Relaxed point defects in Ti3AlC4 (Pm-3m)

Each is one defect in a periodic cell, named by the atoms that it adds and removes. Nearby atoms may have rearranged, and its site needn't be the most stable one. Unless it was free, the lattice is the bulk crystal's, which may come from another functional.

One interstitial S atom (Al8C32STi24), relaxed in r2SCAN with the lattice free:
65
Lattice="8.7004 -0.044 -0.044 -0.0439 8.7004 0.0439 8.6125 8.7004 8.7004" pbc="T T T"
C 6.632 -0.025 -0.028
Al 8.665 -0.006 -0.009
Ti 6.541 2.151 -0.007
C 8.648 2.166 -0.011
Ti 2.003 2.327 0.043
C 6.481 4.293 0.008
Al 8.659 4.328 -0.017
C 2.121 4.383 0.033
Al 4.293 4.366 0.035
C 4.312 6.399 0.016
Ti 6.597 6.39 0.013
Ti 2.136 6.49 0.037
C 2.161 0.085 0.082
C 4.246 2.17 0.082
C -0.006 6.55 0.052
S 3.712 0.619 0.616
C 6.488 2.189 2.187
Ti 8.633 2.206 2.203
C 10.77 2.217 2.214
Ti 6.494 4.341 2.195
C 8.64 4.348 2.179
C 4.295 4.383 2.207
Ti 10.781 4.354 2.203
Ti 4.29 6.49 2.192
C 6.48 6.508 2.186
Ti 8.646 6.493 2.195
C 10.798 6.499 2.187
Ti 6.497 8.697 2.192
C 8.604 8.692 2.207
C 4.202 8.785 2.211
Ti 4.285 2.327 2.325
Ti 10.66 8.702 2.325
C 10.806 4.348 4.345
Al 13.001 4.328 4.325
C 4.276 6.55 4.334
Ti 6.472 6.515 4.34
Ti 10.789 6.493 4.338
C 6.437 8.712 4.334
C 6.463 4.36 4.358
Al 8.62 4.367 4.364
C 8.627 6.525 4.358
Al 8.615 8.686 4.369
C 10.777 8.692 4.38
Al 12.949 8.694 4.363
Ti 6.45 10.899 4.382
C 8.596 10.882 4.389
Ti 10.737 10.906 4.395
C 12.951 10.866 4.38
Ti 12.971 6.39 6.388
Ti 6.553 8.716 6.432
C 12.968 8.675 6.396
C 6.474 6.513 6.51
Ti 8.644 6.515 6.512
C 10.799 6.508 6.505
C 8.65 8.712 6.547
Ti 10.793 8.697 6.488
C 15.136 10.845 6.505
Ti 8.602 10.899 6.534
C 10.754 10.89 6.54
Ti 12.947 10.851 6.488
Ti 10.745 13.042 6.534
C 12.932 12.993 6.547
Ti 6.428 13.043 6.556
C 8.583 13.061 6.566
Al 13.511 8.133 8.13
